Relaxed point defects in IrGe (Pnma)

Each is one defect in a periodic cell, named by the atoms that it adds and removes. Nearby atoms may have rearranged, and its site needn't be the most stable one. Unless it was free, the lattice is the bulk crystal's, which may come from another functional.

One interstitial He atom (Ge8HeIr8), relaxed in r2SCAN with the lattice free:
17
Lattice="11.1362 0 0.0312 16.7043 3.6352 0.0467 16.7219 0 6.3923" pbc="T T T"
Ge 18.377 2.726 0.58
He 15.308 2.726 0.671
Ge 24.094 2.726 0.667
Ir 11.224 1.021 1.439
Ir 16.792 0.797 1.455
Ir 13.993 0.802 1.9
Ir 19.562 1.015 1.915
Ge 21.216 2.726 2.797
Ge 26.955 2.726 2.845
Ge 17.917 0.934 3.768
Ge 23.485 0.884 3.783
Ir 25.167 2.726 4.566
Ir 30.752 2.726 4.695
Ir 33.546 2.726 5.043
Ir 27.984 2.726 5.16
Ge 20.684 0.815 5.909
Ge 26.252 1.003 5.924

One interstitial S atom (Ge32Ir32S), relaxed in r2SCAN with the lattice free:
65
Lattice="5.6215 7.1627 6.3142 5.6486 7.1627 -6.3384 -5.6215 7.1627 -6.3142" pbc="T T T"
Ge 1.236 11.531 -8.992
Ge 1.236 15.328 -8.992
Ir -2.834 9.752 -8.168
Ir 0.039 13.429 -8.228
Ir 2.944 13.429 -8.227
Ir 2.819 9.781 -8.138
Ir 2.819 17.078 -8.138
Ir -0.022 9.836 -7.673
Ge 4.036 11.566 -6.919
Ge 4.036 15.293 -6.919
Ge -1.714 8.036 -6.801
Ge 3.907 8.009 -6.754
Ge -1.866 11.52 -6.806
Ge 3.907 18.85 -6.754
S 0.349 13.429 -6.031
Ge 1.705 9.885 -5.921
Ge 2.519 13.429 -5.765
Ir 0.007 8.212 -4.998
Ir -0.068 11.434 -5.029
Ir 5.629 11.667 -5.018
Ir 5.629 15.192 -5.018
Ir 5.645 7.892 -4.938
Ir 5.645 18.966 -4.938
Ir -2.8 7.969 -4.488
Ir 2.795 8.226 -4.451
Ir 2.843 11.45 -4.439
Ir 2.843 15.408 -4.439
Ge 4.11 6.267 -3.852
Ge -0.95 6.267 -3.709
Ge 4.628 9.815 -3.656
Ge 4.628 17.044 -3.656
Ge -1.202 9.809 -3.582
Ge 4.581 13.429 -3.611
Ge 1.075 11.66 -2.722
Ge 6.684 11.675 -2.667
Ge 1.075 15.198 -2.722
Ge 6.684 15.184 -2.667
Ge 1.068 4.382 -2.634
Ge 1.068 8.151 -2.634
Ir 2.787 9.944 -1.854
Ir 2.799 13.429 -1.897
Ir 8.413 13.429 -1.761
Ir 2.87 6.267 -1.741
Ir 0.089 6.267 -1.366
Ir 5.6 9.86 -1.358
Ir -0.016 13.429 -1.369
Ir -0.01 2.563 -1.258
Ir -0.01 9.97 -1.258
Ir 5.615 13.429 -1.259
Ge 3.755 8.176 -0.491
Ge 3.908 11.66 -0.487
Ge 7.327 9.811 0.393
Ge 1.721 13.429 0.417
Ge 1.723 2.633 0.534
Ge 1.681 6.267 0.534
Ge 1.723 9.9 0.534
Ge 7.308 13.429 0.603
Ir 5.554 8.262 1.285
Ir 5.628 11.484 1.316
Ir 2.821 11.727 1.826
Ir 2.757 4.492 1.876
Ir 2.757 8.041 1.876
Ir 8.417 11.47 1.863
Ge 4.428 6.267 2.722
Ge 4.419 9.887 2.732

One interstitial F atom (FGe32Ir32), relaxed in r2SCAN with the lattice free:
65
Lattice="5.5735 7.249 6.2978 5.5837 7.249 -6.3067 -5.5735 7.249 -6.2977" pbc="T T T"
Ge 1.074 11.796 -8.964
Ge 1.074 15.386 -8.964
Ir -2.8 9.963 -8.162
Ir 2.78 13.591 -8.167
Ir 2.755 9.951 -8.132
Ir 2.755 17.231 -8.132
Ir -0.027 10 -7.648
Ir -0.027 13.591 -7.628
Ge -1.721 11.772 -6.855
Ge -1.707 8.164 -6.816
Ge 3.887 8.184 -6.787
Ge 3.836 11.795 -6.82
Ge 3.836 15.387 -6.82
Ge 3.887 18.998 -6.787
Ge 1.703 13.591 -5.853
Ge 1.714 9.942 -5.835
Ir 5.564 8.096 -4.979
Ir -0.011 8.223 -4.972
Ir -0.048 11.631 -5.033
Ir 5.517 11.861 -4.99
Ir 5.517 15.322 -4.99
Ir 5.564 19.087 -4.979
Ir -2.792 8.126 -4.465
Ir 2.728 11.767 -4.503
Ir 2.728 15.415 -4.503
Ir 2.781 8.205 -4.43
Ge -1.076 6.342 -3.697
Ge 4.415 6.342 -3.667
Ge 4.521 9.985 -3.694
Ge -0.503 13.591 -3.746
Ge 4.377 13.591 -3.68
Ge 4.521 17.198 -3.694
Ge -1.181 9.978 -3.649
Ge 6.619 11.732 -2.669
Ge 6.619 15.45 -2.669
Ge 1.057 4.523 -2.638
Ge 1.057 8.162 -2.638
Ge 1.116 11.734 -2.614
Ge 1.116 15.449 -2.614
Ir 2.773 9.971 -1.864
Ir 2.767 6.342 -1.845
Ir 2.748 13.591 -1.815
Ir -0.048 2.713 -1.351
Ir -0.027 6.342 -1.365
Ir 5.547 9.934 -1.35
Ir -0.048 9.972 -1.351
Ir 5.539 13.591 -1.411
Ir 8.23 13.591 -1.428
Ir -0.041 13.591 -1.336
Ge 3.853 8.161 -0.557
Ge 3.866 11.77 -0.519
Ge 1.632 2.601 0.44
Ge 1.632 10.084 0.44
Ge 1.67 6.342 0.456
Ge 7.287 9.991 0.462
Ge 1.707 13.591 0.493
Ge 7.165 13.591 0.671
Ir 5.526 8.302 1.265
Ir 5.563 11.711 1.325
Ir 2.652 4.327 1.652
Ir 2.652 8.357 1.652
Ir 2.781 11.808 1.833
Ir 8.354 11.728 1.868
Ge 4.392 9.956 2.649
F 3.209 6.342 2.722

One interstitial O atom (Ge32Ir32O), relaxed in r2SCAN with the lattice free:
65
Lattice="-5.5834 -7.1441 -6.342 -5.5814 7.1429 6.3417 -5.5816 7.1502 -6.351" pbc="T T T"
Ir -11.166 0.882 -11.278
Ge -12.206 2.724 -10.001
Ge -10.082 0.911 -8.98
Ir -8.358 -0.885 -8.213
Ir -8.386 2.689 -8.166
Ir -11.163 2.752 -7.675
Ge -7.293 -2.675 -6.85
Ge -7.274 0.879 -6.847
Ge -12.854 4.488 -6.793
Ge -7.335 4.422 -6.738
Ge -9.44 -0.902 -5.877
Ge -9.38 2.729 -5.861
Ge -14.969 6.236 -5.772
Ge -9.528 6.248 -5.721
Ir -11.146 1.091 -5.121
Ir -5.573 -2.643 -5.033
Ir -5.588 0.839 -5.017
Ir -11.153 4.386 -4.979
Ir -5.58 4.496 -4.989
Ir -11.161 8.097 -5.005
Ir -8.375 -2.671 -4.522
Ir -8.38 0.868 -4.526
Ir -13.943 4.385 -4.467
Ir -13.963 8.096 -4.485
Ir -8.362 4.484 -4.422
Ir -8.365 8.02 -4.405
Ge -6.613 2.663 -3.664
Ge -12.219 6.25 -3.68
Ge -6.696 -0.906 -3.647
Ge -12.274 2.656 -3.609
Ge -6.669 6.246 -3.623
Ge -12.282 9.805 -3.615
Ge -4.468 -2.674 -2.716
Ge -10.046 0.865 -2.693
Ge -4.499 0.883 -2.718
Ge -4.492 4.431 -2.662
Ge -10.097 4.44 -2.643
Ge -10.095 8.054 -2.639
Ir -8.379 2.614 -1.88
Ir -8.395 9.947 -1.886
Ir -8.389 -0.927 -1.837
Ir -2.799 2.622 -1.812
Ir -8.348 6.236 -1.797
Ir -2.847 -0.846 -1.617
Ir -5.557 -0.92 -1.318
Ir -11.177 2.596 -1.345
Ir -5.577 2.629 -1.318
Ir -11.146 6.245 -1.332
Ir -5.565 6.231 -1.311
Ir -11.19 9.879 -1.348
Ge -7.268 4.381 -0.573
Ge -7.292 8.131 -0.612
Ge -7.291 0.863 -0.475
Ge -1.718 0.955 -0.334
Ge -9.503 2.615 0.44
Ge -9.513 9.886 0.426
Ge -3.807 2.621 0.492
Ge -9.443 6.251 0.502
Ir -5.56 4.26 1.285
Ir -8.389 8.181 1.726
Ir -8.373 4.342 1.763
Ge -6.716 6.248 1.872
Ge -4.53 4.503 3.633
O -6.777 6.565 3.64
Ir -5.59 6.204 5.219

One interstitial C atom (CGe32Ir32), relaxed in r2SCAN with the lattice free:
65
Lattice="5.627 7.1221 6.3362 5.5795 7.1221 -6.2936 -5.5795 7.1221 6.2936" pbc="T T T"
Ir 5.561 7.937 -5
Ge 4.502 9.745 -3.656
Ge 4.471 6.231 -3.584
Ir 2.763 9.707 -1.862
Ir 2.748 6.231 -1.792
Ir 5.563 9.71 -1.281
Ge 3.849 11.516 -0.514
Ge 3.861 7.995 -0.449
Ge 1.624 2.658 0.437
Ge 1.579 6.231 0.412
Ge 1.624 9.804 0.437
Ge 7.352 9.813 0.503
Ge 1.796 13.353 0.535
Ge 7.24 13.353 0.497
Ir -0.04 4.463 1.294
Ir -0.04 7.999 1.294
Ir 5.597 8.119 1.333
Ir 5.58 11.529 1.279
Ir -0.018 11.647 1.294
Ir 5.58 15.177 1.279
Ir 2.785 11.443 1.832
Ir 2.785 15.263 1.832
Ir 2.773 4.376 1.893
Ir 2.773 8.086 1.893
Ir 8.388 11.639 1.851
Ir 8.388 15.068 1.851
C 2.887 6.231 2.42
Ge -1.078 9.839 2.638
Ge 4.486 13.353 2.597
Ge -1.105 6.231 2.659
Ge 4.53 9.821 2.729
Ge 4.53 16.885 2.729
Ge 1.071 11.593 3.619
Ge 6.647 11.604 3.611
Ge 1.071 15.114 3.619
Ge 6.647 15.103 3.611
Ge 0.958 4.374 3.664
Ge 0.958 8.088 3.664
Ir 2.875 6.231 4.411
Ir -2.816 9.877 4.431
Ir 2.774 13.353 4.427
Ir -2.764 6.231 4.484
Ir 2.78 9.787 4.489
Ir 2.78 16.92 4.489
Ir 5.54 13.353 4.938
Ir 0.035 6.231 4.958
Ir 5.574 9.837 5.006
Ir -0.017 9.875 5.013
Ir -0.012 13.353 5.033
Ir 5.574 16.869 5.006
Ge 3.896 8.013 5.827
Ge -1.731 8.069 5.78
Ge -1.719 11.59 5.845
Ge 3.84 11.59 5.828
Ge 3.84 15.116 5.828
Ge 3.896 18.693 5.827
Ge 1.772 9.771 6.796
Ge 1.729 13.353 6.802
Ir 0.017 11.466 7.627
Ir 2.817 11.577 8.167
Ir 2.817 15.13 8.167
Ge -0.594 13.353 9.011
Ge 1.161 11.508 10.009
Ge 1.161 15.198 10.009
Ir 0.087 13.353 11.348
